Relaxed structures from a DFT study of the asymmetric 87° grain boundary (1 -1 4)/(-1 1 -1) in L10 TiAl

They can include metastable forms and reference structures, such as a clean host or a free molecule. Learned potentials proposed many of the starting structures, and made any amorphous part.

A form of the boundary (109 Al and 109 Ti atoms), relaxed in r2SCAN:
218
Lattice="9.8293 0 0.0077 -4.9672 10.9097 0.0027 0.1496 -0.2659 33.0122" pbc="T T T"
Ti 4.134 1.807 0.016
Al -2.484 5.455 0
Al -4.139 9.093 0.054
Al 1.644 0.705 0.893
Ti 6.548 0.722 0.877
Ti 4.923 4.329 0.915
Al -0.019 4.369 0.855
Al -1.689 8.004 0.927
Ti 3.205 8.042 0.932
Ti 7.364 3.236 1.725
Al 2.465 3.252 1.789
Al 0.757 6.923 1.759
Ti 5.7 6.896 1.831
Al -0.871 10.542 1.832
Ti 4.033 10.593 1.775
Ti -0.012 2.174 2.599
Al 3.249 5.788 2.625
Ti -1.672 5.794 2.72
Al 1.577 9.531 2.745
Al 4.94 2.151 2.752
Ti -3.34 9.438 2.812
Ti 0.833 4.734 3.525
Ti 2.422 1.055 3.55
Al 7.349 1.096 3.635
Al 5.762 4.624 3.597
Ti -0.898 8.362 3.592
Al 4.001 8.438 3.554
Al 8.184 3.615 4.345
Ti 1.644 7.302 4.357
Al 9.799 0.019 4.535
Ti 4.796 -0.003 4.631
Ti 3.305 3.615 4.566
Al -3.217 7.306 4.609
Al 0.814 2.51 5.169
Ti 4.09 6.138 5.171
Al -0.76 6.108 5.355
Ti 5.81 2.379 5.731
Ti 2.354 10.177 5.861
Ti -2.5 9.867 5.997
Al 0.035 8.614 6.058
Ti 4.842 8.694 6.093
Al 3.158 1.585 6.218
Ti 6.635 5.096 6.226
Al 1.691 5.232 6.213
Al 8.543 2.541 6.711
Al 2.514 7.622 6.919
Ti 0.058 0.198 7.382
Ti -2.031 7.407 7.442
Ti 3.919 3.921 7.506
Ti -0.097 10.822 7.507
Ti 1.312 3.159 7.725
Al 4.722 6.483 7.731
Al 6.499 3.437 8.142
Al -0.836 4.878 8.145
Al 7.273 0.863 8.31
Al 5.814 8.681 8.54
Al 2.402 0.887 8.611
Al 0.678 8.278 8.563
Ti 1.863 5.732 9.094
Ti 3.222 9.293 9.057
Ti -0.224 2.112 9.395
Ti 6.648 5.767 9.435
Ti -1.618 9.404 9.448
Ti 4.82 1.952 9.452
Al 2.444 3.173 10.187
Al -0.792 6.821 10.179
Al 0.803 10.412 10.24
Al 4.118 6.886 10.284
Al -4.194 10.508 10.313
Al 7.339 3.19 10.482
Ti -0.001 4.338 11.029
Ti 8.139 0.597 11.122
Ti 4.882 4.269 11.056
Ti 1.619 7.901 11.113
Ti -3.266 7.943 11.165
Ti 3.31 0.593 11.255
Al 0.816 1.748 12.023
Al 2.462 5.366 11.952
Al 4.063 8.997 11.999
Al 5.747 1.721 12.089
Al 7.387 5.37 12.069
Al -0.812 8.971 12.077
Ti 3.308 2.83 12.893
Ti 0.024 6.437 12.941
Ti 4.929 6.445 12.913
Ti 8.251 2.805 12.974
Ti -3.297 10.074 12.951
Ti 1.61 10.076 12.955
Al 9.052 0.25 13.818
Al 0.855 3.906 13.79
Al 5.771 3.896 13.8
Al -2.441 7.527 13.84
Al 2.475 7.53 13.801
Al 4.142 0.259 13.867
Ti 6.621 1.339 14.741
Ti 1.683 1.361 14.693
Ti -1.592 4.984 14.737
Ti 3.298 4.985 14.684
Ti 4.935 8.609 14.713
Ti 0.023 8.604 14.751
Al -0.746 2.433 15.622
Al 4.157 2.439 15.594
Al 0.868 6.061 15.623
Al 5.77 6.059 15.599
Al -2.436 9.706 15.615
Al 2.488 9.692 15.627
Ti 0.088 -0.123 16.506
Ti 5.002 -0.123 16.506
Ti 1.713 3.523 16.507
Ti 6.632 3.513 16.499
Ti 3.325 7.141 16.505
Ti -1.595 7.151 16.513
Al 2.55 0.971 17.386
Al 7.473 0.958 17.397
Al -0.733 4.605 17.413
Al 4.169 4.602 17.389
Al 0.881 8.224 17.418
Al 5.784 8.23 17.39
Ti 0.102 2.055 18.299
Ti 5.015 2.06 18.261
Ti 1.74 5.679 18.328
Ti 6.63 5.68 18.276
Ti -1.583 9.324 18.272
Ti 3.355 9.303 18.319
Al 0.895 10.405 19.145
Al 2.563 3.134 19.212
Al 7.478 3.137 19.172
Al -0.733 6.768 19.213
Al 4.183 6.757 19.222
Al -4.015 10.413 19.194
Ti -3.214 7.859 20.038
Ti 3.428 0.588 20.057
Ti 8.335 0.59 20.062
Ti 0.109 4.218 20.1
Ti 5.014 4.227 20.072
Ti 1.73 7.834 20.119
Al 5.849 1.692 20.936
Al -2.349 5.294 20.943
Al -0.71 8.942 20.924
Al 0.974 1.667 21.014
Al 4.221 8.915 20.989
Al 2.576 5.298 21.06
Ti 8.303 2.72 21.847
Ti 1.727 10.07 21.757
Ti 3.418 2.763 21.899
Ti -3.101 10.066 21.89
Ti 5.039 6.325 21.984
Ti 0.156 6.394 21.956
Al -2.301 7.474 22.53
Al 9.231 0.155 22.699
Al 0.919 3.777 22.728
Al 4.234 0.251 22.773
Al 5.83 3.843 22.833
Al 2.593 7.491 22.825
Ti 6.655 1.26 23.564
Ti -1.61 4.896 23.577
Ti 5.262 8.552 23.618
Ti 0.218 8.711 23.56
Ti 3.175 4.932 23.918
Ti 1.816 1.37 23.955
Al 4.359 2.386 24.449
Al 2.635 9.777 24.401
Al -0.776 1.982 24.472
Al -2.236 9.801 24.703
Al 5.874 5.786 24.867
Al -1.461 7.226 24.87
Al 0.315 4.18 25.281
Ti 3.725 7.504 25.287
Ti 5.135 -0.159 25.506
Ti 1.118 6.743 25.506
Ti 7.069 3.257 25.57
Ti 4.979 10.466 25.63
Al 2.524 3.042 26.094
Al -3.505 8.123 26.301
Al 3.346 5.432 26.799
Ti -1.598 5.567 26.786
Al 1.88 9.078 26.795
Ti 0.195 1.969 26.919
Ti 7.537 0.796 27.016
Al 5.002 2.049 26.954
Ti 2.684 0.487 27.152
Ti -0.773 8.285 27.281
Al 5.797 4.556 27.657
Ti 0.948 4.525 27.841
Al 4.224 8.154 27.844
Al 8.255 3.357 28.403
Ti 1.733 7.049 28.446
Ti 0.241 10.667 28.381
Al -4.762 10.644 28.477
Ti 3.393 3.362 28.656
Al -3.147 7.049 28.667
Ti 5.936 2.301 29.421
Al -0.725 6.04 29.415
Al -2.312 9.568 29.378
Al 1.036 2.225 29.458
Ti 4.204 5.929 29.487
Ti 2.616 9.608 29.462
Ti 8.378 1.226 30.201
Al 3.461 1.132 30.267
Ti 6.71 4.87 30.292
Al 0.098 8.512 30.26
Al 1.789 4.875 30.388
Ti 5.05 8.489 30.413
Ti 1.004 0.07 31.237
Al 5.909 0.122 31.18
Ti -0.663 3.768 31.182
Al 2.572 7.412 31.223
Al 4.28 3.74 31.253
Ti -2.327 7.428 31.287
Ti 1.832 2.621 32.08
Al 6.727 2.659 32.085
Ti 0.115 6.334 32.097
Ti -1.511 9.941 32.136
Al 3.394 9.959 32.12
Al 5.056 6.294 32.157
Al -0.653 1.571 32.95
Ti 2.581 5.189 33.012
Ti 0.903 8.856 32.996

A form of the boundary (103 Al and 103 Ti atoms), relaxed in r2SCAN:
206
Lattice="9.8293 0 -0.0046 -4.9672 10.9097 -0.0013 0.89 1.707 31.2773" pbc="T T T"
Ti -0.824 1.816 -0.002
Al 4.065 1.812 -0.004
Ti -2.484 5.455 0
Al 2.431 5.455 0
Al 0.783 9.087 0.005
Ti 5.671 9.084 0.003
Ti 1.598 0.739 0.924
Al 6.549 0.719 0.929
Al 4.882 4.376 0.909
Ti -1.702 7.981 0.881
Al 3.244 7.985 0.924
Ti -0.045 4.333 0.961
Ti 2.438 3.285 1.739
Ti 0.78 6.888 1.748
Ti -0.91 10.528 1.74
Al 7.323 3.245 1.823
Al 5.665 6.887 1.795
Al 4.011 10.54 1.831
Ti 4.809 2.167 2.719
Al -1.704 5.788 2.697
Al -3.372 9.441 2.691
Ti 1.548 9.415 2.725
Al -0.029 2.173 2.759
Ti 3.199 5.769 2.786
Al -0.917 8.309 3.533
Al 2.366 1.087 3.609
Al 0.759 4.689 3.627
Ti 5.646 4.678 3.613
Ti 4.048 8.32 3.637
Ti 7.276 1.083 3.663
Al -0.154 10.866 4.393
Ti 8.179 3.618 4.508
Ti 6.463 7.217 4.503
Al 1.575 7.267 4.456
Al 3.179 3.598 4.565
Ti 4.824 10.944 4.564
Al 2.44 9.742 5.317
Al 5.64 2.531 5.431
Ti -0.966 6.177 5.434
Ti -2.572 9.657 5.36
Al 4.075 6.14 5.551
Ti 0.763 2.677 5.899
Al 6.465 5.001 6.147
Ti -0.026 8.736 6.11
Ti 3.234 1.328 6.214
Ti 1.586 5.226 6.182
Al 8.07 1.593 6.33
Al 4.88 8.647 6.391
Ti 0.819 11.125 6.936
Al -4.028 11.115 7.102
Ti 2.365 7.686 7.272
Ti 3.878 3.761 7.387
Ti -1.16 4.161 7.584
Ti -2.739 7.292 7.565
Al -1.738 9.872 7.931
Ti 3.179 10.227 7.872
Al -0.095 6.953 7.953
Al 9.338 1.598 8.581
Al 4.345 1.31 8.716
Al 1.289 4.838 8.713
Al 6.128 4.786 8.659
Ti 1.956 2.296 9.129
Ti 6.852 2.13 9.191
Ti 3.729 6.008 9.217
Ti 5.485 9.421 9.195
Ti 0.641 9.548 9.248
Al -1.415 5.841 9.69
Al 4.46 3.429 10.242
Al -0.413 3.441 10.345
Al 1.266 7.02 10.296
Al 6.069 7.03 10.264
Al 2.801 10.73 10.431
Al -2.14 10.759 10.371
Ti -1.304 8.197 10.915
Ti 3.638 8.214 11.044
Ti 0.345 0.839 11.12
Ti 5.305 0.858 11.228
Ti 2.107 4.492 11.232
Ti 6.927 4.423 11.256
Al 2.811 1.949 12.03
Al 4.497 5.64 12.004
Al 1.17 9.206 12.044
Al 6.091 9.223 12.007
Al 7.748 1.938 12.077
Al -0.381 5.613 12.117
Ti 5.247 3.057 12.947
Ti 6.956 6.716 12.932
Ti 0.355 3.044 12.965
Ti 2.069 6.69 12.98
Ti -1.285 10.29 12.965
Ti 3.631 10.32 13.006
Al -0.43 7.766 13.822
Al 4.491 7.783 13.807
Al -3.732 11.404 13.818
Al 2.841 4.13 13.864
Al 7.763 4.135 13.877
Al 1.18 11.402 13.867
Ti 3.695 1.572 14.742
Ti 5.306 5.242 14.711
Ti -2.906 8.856 14.739
Ti 8.628 1.574 14.786
Ti 0.414 5.229 14.771
Ti 2.014 8.842 14.763
Al 1.25 2.671 15.634
Al 6.165 2.68 15.636
Al 2.869 6.303 15.639
Al 7.783 6.303 15.635
Al -0.427 9.927 15.643
Al 4.487 9.936 15.645
Ti 3.723 3.765 16.515
Ti 8.644 3.75 16.539
Ti 5.323 7.377 16.507
Ti -2.891 11.032 16.492
Ti 2.042 11.034 16.536
Ti 0.431 7.364 16.567
Al 4.558 1.204 17.411
Al -2.026 8.471 17.401
Al 2.896 8.476 17.415
Al 9.47 1.203 17.46
Al 1.246 4.824 17.471
Al 6.167 4.841 17.456
Ti 2.107 2.286 18.272
Ti 7.022 2.317 18.313
Ti -1.219 5.891 18.346
Ti 3.669 5.917 18.298
Ti 0.49 9.55 18.331
Ti 5.383 9.562 18.313
Al 4.567 3.4 19.235
Al 6.118 6.994 19.161
Al -2.011 10.668 19.201
Al 2.926 10.657 19.248
Al -0.354 3.384 19.272
Al 1.241 6.966 19.275
Ti 3.63 8.115 20.047
Ti -1.19 8.183 20.022
Ti 0.432 11.748 20.05
Ti 2.099 4.393 20.234
Ti 5.393 11.768 20.158
Ti 7.042 4.409 20.363
Al 2.936 1.877 20.847
Al 7.877 1.847 20.907
Al 6.15 9.165 20.933
Al -0.331 5.577 21.015
Al 4.471 5.587 20.982
Al 1.277 9.177 21.036
Al 7.153 6.765 21.588
Ti 5.096 3.058 22.031
Ti 0.252 3.186 22.084
Ti 2.008 6.599 22.061
Ti 3.781 10.311 22.15
Ti -1.115 10.476 22.087
Al -0.391 7.821 22.619
Al 4.448 7.768 22.566
Al 1.392 11.297 22.563
Al -3.6 11.009 22.697
Al 7.475 2.734 23.347
Al 5.833 5.653 23.326
Ti 2.559 2.379 23.406
Ti 8.477 5.315 23.713
Ti 6.897 8.446 23.695
Ti 1.86 8.846 23.891
Ti 3.373 4.92 24.006
Al 9.766 1.492 24.176
Ti 4.919 1.481 24.342
Al 0.857 3.96 24.888
Al -2.333 11.014 24.948
Ti 4.151 7.381 25.097
Al -0.728 7.605 25.131
Ti 2.503 11.278 25.064
Ti 5.763 3.87 25.168
Ti 4.974 9.929 25.379
Al 1.662 6.466 25.727
Ti 6.703 6.429 25.844
Al 0.098 10.075 25.848
Ti 8.31 2.95 25.918
Al 3.297 2.864 25.961
Ti 0.913 1.663 26.714
Al 2.559 9.008 26.714
Al 4.163 5.339 26.822
Ti -0.725 5.39 26.775
Ti -2.441 8.989 26.77
Al 5.891 1.74 26.886
Ti 1.689 4.286 27.642
Ti -1.538 11.523 27.615
Al 6.654 4.298 27.745
Ti 0.092 7.929 27.666
Al 4.978 7.917 27.651
Al 3.371 11.519 27.669
Ti 2.538 6.837 28.492
Al 5.767 10.433 28.519
Ti 4.189 3.191 28.553
Al 9.11 3.166 28.588
Al 7.441 6.818 28.581
Ti 0.928 10.439 28.559
Al 1.726 2.066 29.448
Ti 6.647 2.079 29.538
Al 0.073 5.72 29.483
Ti 4.958 5.719 29.531
Ti 3.299 9.321 29.539
Al -1.586 9.362 29.455
Ti 5.782 8.273 30.318
Al -0.812 11.887 30.35
Al 2.493 4.621 30.354
Ti 7.439 4.626 30.398
Al 0.856 8.23 30.369
Ti 4.14 11.868 30.354

A form of the boundary (97 Al and 97 Ti atoms), relaxed in r2SCAN:
194
Lattice="9.8293 0 -0.0118 -4.9672 10.9097 0.0022 0.5897 2.9078 29.4306" pbc="T T T"
Ti 0 0 0
Al 4.915 0 0
Al 1.582 7.297 0.023
Ti 6.473 7.311 0.055
Al 5.701 2.514 0.833
Ti 0.828 2.522 0.859
Ti -0.847 6.186 0.912
Al 4.039 6.178 0.868
Al 2.374 9.81 0.911
Ti -2.494 9.859 0.897
Al 6.533 5.049 1.714
Al 8.184 1.421 1.787
Ti 1.613 5.063 1.812
Ti 3.211 1.448 1.872
Al 4.867 8.778 1.851
Ti -0.069 8.72 1.994
Ti 4.116 3.998 2.629
Al 0.773 0.347 2.737
Ti 5.694 0.357 2.654
Al -0.817 3.94 2.671
Ti 2.401 7.629 2.68
Al -2.549 7.656 2.663
Ti 4.914 6.555 3.47
Ti 6.519 2.848 3.563
Al 1.606 2.963 3.601
Al -0.013 6.523 3.63
Ti 3.131 10.13 3.695
Al -1.682 10.187 3.708
Ti 7.307 5.289 4.321
Al 4.033 1.855 4.439
Al 2.503 5.402 4.422
Ti 8.913 1.782 4.527
Ti 5.667 9.233 4.864
Ti 0.829 8.983 5.112
Ti -1.761 7.875 5.207
Al 6.417 0.759 5.265
Ti 1.665 0.922 5.302
Al 3.3 7.906 5.289
Ti -0.016 4.402 5.428
Al 4.897 4.374 5.355
Al 5.778 6.755 5.999
Ti -1.269 10.276 6.485
Ti 3.537 10.345 6.521
Ti 7.374 3.029 6.687
Al 1.622 6.309 6.728
Ti 2.442 3.546 6.807
Al 4.815 2.332 6.937
Al -1.931 5.659 6.926
Al 0.076 2.299 7.009
Al -0.438 7.701 7.476
Al 4.2 7.484 7.728
Al -3.902 10.787 7.68
Al 1.016 10.982 7.719
Ti 5.32 4.795 8.194
Ti -3.017 8.22 8.227
Ti 0.224 4.667 8.403
Ti 1.894 8.509 8.37
Ti 3.354 1.056 8.603
Ti 8.369 1.034 8.682
Al 2.675 5.807 9.196
Al 5.975 2.257 9.347
Al 1.037 2.199 9.428
Al -0.661 9.501 9.372
Al 4.296 9.478 9.38
Al 7.583 5.836 9.472
Ti 3.462 3.359 10.077
Ti 8.406 3.265 10.244
Ti 5.096 6.929 10.215
Ti 0.208 6.975 10.181
Ti -3.142 10.508 10.301
Ti 1.778 10.565 10.344
Al 1.037 4.399 11.099
Al 5.938 4.38 11.087
Al -2.261 7.995 11.114
Al 2.648 8.006 11.113
Al 4.286 11.642 11.228
Al -0.65 11.689 11.165
Ti 1.897 1.859 12.036
Ti 3.48 5.467 11.994
Ti 0.177 9.099 12.05
Ti 6.831 1.834 12.07
Ti -1.393 5.462 12.054
Ti 5.096 9.069 12.077
Al 4.345 2.935 12.89
Al 9.271 2.919 12.928
Al 5.963 6.53 12.902
Al 1.045 6.569 12.905
Al -2.256 10.192 12.945
Al 2.659 10.169 12.974
Ti 1.882 4.034 13.792
Ti 6.816 3.992 13.818
Ti -1.407 7.64 13.834
Ti 3.507 7.616 13.828
Ti 0.204 11.283 13.817
Ti 5.127 11.267 13.84
Al 2.734 1.465 14.698
Al -0.555 5.097 14.71
Al 4.359 5.078 14.695
Al 1.057 8.729 14.737
Al 5.971 8.71 14.723
Al 2.682 12.342 14.734
Ti 0.29 2.54 15.592
Ti 5.213 2.525 15.616
Ti 1.91 6.191 15.604
Ti 6.824 6.167 15.598
Ti -1.4 9.815 15.614
Ti 3.534 9.773 15.64
Al 2.757 3.639 16.458
Al 7.673 3.616 16.488
Al 4.371 7.239 16.527
Al -0.547 7.277 16.53
Al -3.855 10.889 16.504
Al 1.071 10.873 16.543
Ti 0.32 4.738 17.356
Ti 5.239 4.708 17.382
Ti 1.936 8.34 17.438
Ti 6.81 8.346 17.378
Ti 3.52 11.948 17.396
Ti -1.414 11.974 17.362
Al 1.131 2.165 18.204
Al 6.067 2.118 18.267
Al 2.768 5.801 18.319
Al 7.678 5.813 18.318
Al -0.521 9.428 18.345
Al 4.38 9.408 18.333
Ti 3.638 3.242 19.088
Ti 8.558 3.3 19.132
Ti 0.32 6.879 19.217
Ti -2.989 10.542 19.188
Ti 5.208 6.833 19.251
Ti 1.955 10.448 19.355
Al -2.166 7.971 19.96
Al 4.379 11.608 20.004
Al 1.121 4.329 20.052
Al 6.077 4.306 20.06
Al -0.558 11.55 20.085
Al 2.741 8.001 20.236
Ti -2.953 12.774 20.751
Ti 2.063 12.752 20.829
Ti 5.192 9.141 21.03
Ti 3.522 5.299 21.062
Ti 8.433 5.587 21.205
Ti 0.096 9.012 21.238
Al 4.401 2.825 21.713
Al 1.216 6.323 21.704
Al 9.319 3.021 21.753
Al 5.855 6.106 21.956
Al 5.341 11.508 22.423
Al 7.348 8.148 22.506
Al 0.601 11.475 22.495
Ti 2.975 10.261 22.625
Al 3.795 7.498 22.704
Ti -1.958 10.778 22.746
Ti 1.88 3.462 22.911
Ti 6.685 3.532 22.948
Al -0.362 7.052 23.433
Ti 5.433 9.406 24.005
Al 2.117 5.901 24.143
Al 0.52 9.434 24.077
Ti 3.751 12.885 24.13
Ti 7.178 5.932 24.225
Al -1 13.048 24.167
Ti 4.587 4.824 24.32
Ti -0.251 4.574 24.569
Ti -3.497 12.025 24.906
Al 2.914 8.405 25.01
Al 1.383 11.952 24.993
Ti -1.891 8.519 25.111
Al 7.098 3.62 25.724
Ti 2.286 3.678 25.737
Al 5.429 7.284 25.802
Al 3.81 10.845 25.831
Ti -1.102 10.96 25.869
Ti 0.503 7.253 25.962
Al 4.644 13.461 26.695
Ti 3.015 6.179 26.752
Al 7.966 6.151 26.77
Ti 1.3 9.809 26.803
Al 6.233 9.867 26.761
Ti -0.278 13.45 26.779
Ti 5.485 5.087 27.438
Al 0.549 5.03 27.581
Ti 3.803 8.745 27.62
Al -2.768 12.386 27.645
Ti 2.205 12.36 27.56
Al -1.116 8.758 27.718
Ti 7.91 3.948 28.535
Al 3.042 3.997 28.521
Ti 6.263 7.622 28.52
Al 1.377 7.629 28.564
Al -0.285 11.293 28.599
Ti 4.589 11.286 28.573
Al 3.834 6.511 29.409
Ti 8.773 6.496 29.365

A form of the boundary (97 Al and 97 Ti atoms), relaxed in r2SCAN:
194
Lattice="9.8293 0 0.0068 -4.9672 10.9097 0.0051 0.1588 3.0432 29.4659" pbc="T T T"
Ti 0 0 0
Al 1.589 7.291 0.037
Ti 6.488 7.298 0.045
Ti 0.81 2.525 0.83
Al 5.699 2.521 0.84
Ti -0.841 6.191 0.93
Al 4.046 6.171 0.881
Ti -2.502 9.849 0.862
Al 2.391 9.81 0.941
Al 6.527 5.059 1.724
Ti 3.201 1.433 1.805
Al 8.195 1.431 1.81
Ti 1.61 5.068 1.815
Al 4.872 8.771 1.872
Ti -0.071 8.72 1.976
Ti 4.102 3.985 2.631
Al 0.766 0.348 2.724
Ti 5.712 0.35 2.665
Al -0.809 3.945 2.67
Ti 2.395 7.622 2.71
Al -2.551 7.671 2.662
Al 1.592 2.941 3.494
Ti 4.919 6.531 3.505
Ti 6.546 2.888 3.552
Al -1.736 10.201 3.637
Al 0.049 6.55 3.73
Ti 3.14 10.156 3.715
Al 4.075 1.785 4.336
Ti 7.362 5.341 4.335
Al 2.514 5.347 4.478
Ti 8.947 1.8 4.581
Ti 5.619 9.214 4.894
Ti 0.793 9.146 5.124
Al 3.259 7.872 5.233
Ti -1.735 7.953 5.198
Al 6.458 0.866 5.316
Ti 1.658 1.008 5.279
Al 4.966 4.377 5.296
Ti 0.05 4.331 5.394
Al 5.833 6.716 6.105
Ti -1.423 10.52 6.369
Ti 3.381 10.209 6.569
Ti 1.317 6.521 6.67
Al 4.627 2.367 6.844
Ti 7.288 3.235 6.764
Al -1.644 5.868 6.896
Al 0.12 2.344 7.058
Al 2.4 3.917 7.149
Al -0.559 8.152 7.463
Al -4.035 10.819 7.624
Al 4.044 7.502 7.689
Al 0.837 11.009 7.716
Ti 5.007 4.831 8.217
Ti -3.163 8.322 8.251
Ti 0.1 4.673 8.497
Ti 1.788 8.596 8.533
Ti 8.218 1.117 8.636
Ti 3.105 1.242 8.567
Al 2.474 5.94 9.249
Al 5.776 2.341 9.312
Al 7.357 5.857 9.384
Al 4.16 9.559 9.385
Al -0.874 9.684 9.433
Al 0.799 2.239 9.58
Ti -0.027 7.067 10.078
Ti 3.254 3.453 10.174
Ti 4.914 7.017 10.234
Ti 8.18 3.337 10.252
Ti -3.327 10.609 10.323
Ti 1.619 10.683 10.349
Al 5.746 4.464 11.088
Al -2.451 8.075 11.1
Al 0.847 4.491 11.158
Al 2.467 8.091 11.163
Al 4.088 11.719 11.25
Al -0.844 11.789 11.163
Ti 3.325 5.549 12.042
Ti -1.592 5.555 12.02
Ti -0.004 9.178 12.044
Ti 1.721 1.921 12.114
Ti 6.615 1.929 12.073
Ti 4.93 9.152 12.111
Al 4.158 3.021 12.927
Al 9.075 3.005 12.935
Al 0.85 6.65 12.902
Al 5.782 6.62 12.92
Al -2.435 10.266 12.96
Al 2.468 10.258 12.985
Ti 1.7 4.121 13.818
Ti 6.62 4.09 13.822
Ti -1.608 7.726 13.83
Ti 3.311 7.704 13.842
Ti 0.008 11.367 13.827
Ti 4.947 11.344 13.872
Al 2.551 1.541 14.74
Al 7.458 1.525 14.718
Al -0.746 5.188 14.702
Al 4.18 5.169 14.731
Al 0.861 8.806 14.732
Al 5.787 8.788 14.761
Ti 0.095 2.632 15.591
Ti 5.033 2.609 15.637
Ti 6.649 6.25 15.634
Ti 1.73 6.272 15.621
Ti -1.579 9.886 15.642
Ti 3.341 9.855 15.645
Al 2.573 3.718 16.479
Al 7.477 3.71 16.503
Al -0.741 7.356 16.543
Al -4.034 10.971 16.529
Al 0.883 10.955 16.537
Al 4.191 7.326 16.561
Ti 3.32 12.054 17.35
Ti 0.111 4.824 17.352
Ti 5.045 4.798 17.42
Ti 1.717 8.427 17.421
Ti 6.633 8.421 17.444
Ti -1.574 12.047 17.391
Al 0.953 2.256 18.214
Al 5.885 2.187 18.301
Al 2.574 5.885 18.3
Al 4.195 9.484 18.305
Al 7.492 5.901 18.363
Al -0.705 9.512 18.375
Ti 3.422 3.293 19.114
Ti 8.368 3.367 19.14
Ti 0.127 6.959 19.229
Ti -3.139 10.639 19.211
Ti 1.787 10.522 19.289
Ti 5.068 6.909 19.385
Al 4.242 11.736 19.883
Al 5.915 4.292 20.03
Al 0.881 4.417 20.078
Al -2.316 8.118 20.08
Al 2.567 8.035 20.215
Al -0.735 11.635 20.151
Ti -3.177 12.859 20.827
Ti 3.253 5.379 20.931
Ti 1.937 12.734 20.897
Ti 4.941 9.303 20.967
Ti 8.204 5.654 21.212
Ti 0.035 9.144 21.246
Al 4.204 2.967 21.748
Al 9.076 3.157 21.839
Al 0.997 6.473 21.775
Al 5.6 5.824 22
Al 2.642 10.059 22.315
Al 4.921 11.632 22.405
Al 6.685 8.108 22.568
Al 0.414 11.609 22.62
Ti -2.247 10.74 22.699
Ti 3.725 7.455 22.793
Ti 1.66 3.767 22.895
Ti 6.464 3.456 23.094
Al -0.792 7.26 23.358
Ti 4.991 9.645 24.069
Al -1.417 13.11 24.148
Al 1.782 6.104 24.23
Al 0.075 9.598 24.167
Ti 3.383 12.968 24.184
Ti 4.248 4.83 24.34
Ti 6.776 6.023 24.266
Ti -0.578 4.762 24.569
Ti -3.906 12.175 24.883
Al 2.528 8.628 24.985
Ti -2.321 8.634 25.128
Al 0.966 12.191 25.127
Ti 1.902 3.82 25.749
Al 4.992 7.426 25.733
Al 6.777 3.775 25.827
Ti -1.505 11.088 25.911
Ti 0.122 7.445 25.958
Al 3.449 11.035 25.97
Al 4.275 13.628 26.739
Al 7.592 6.305 26.801
Ti 2.646 6.354 26.753
Ti 0.939 9.991 26.832
Al 5.85 10.03 26.793
Ti -0.671 13.626 26.798
Ti 5.112 5.256 27.488
Al 0.169 5.205 27.592
Ti 3.431 8.908 27.648
Al -1.486 8.917 27.74
Al -3.154 12.545 27.653
Ti 1.84 12.543 27.659
Al 2.651 4.166 28.523
Ti 5.882 7.785 28.533
Ti 7.543 4.127 28.601
Al 0.995 7.805 28.583
Al -0.658 11.455 28.623
Ti 4.232 11.45 28.633
Ti -1.446 6.678 29.418
Al 3.452 6.685 29.427
Al 5.073 3.043 29.466
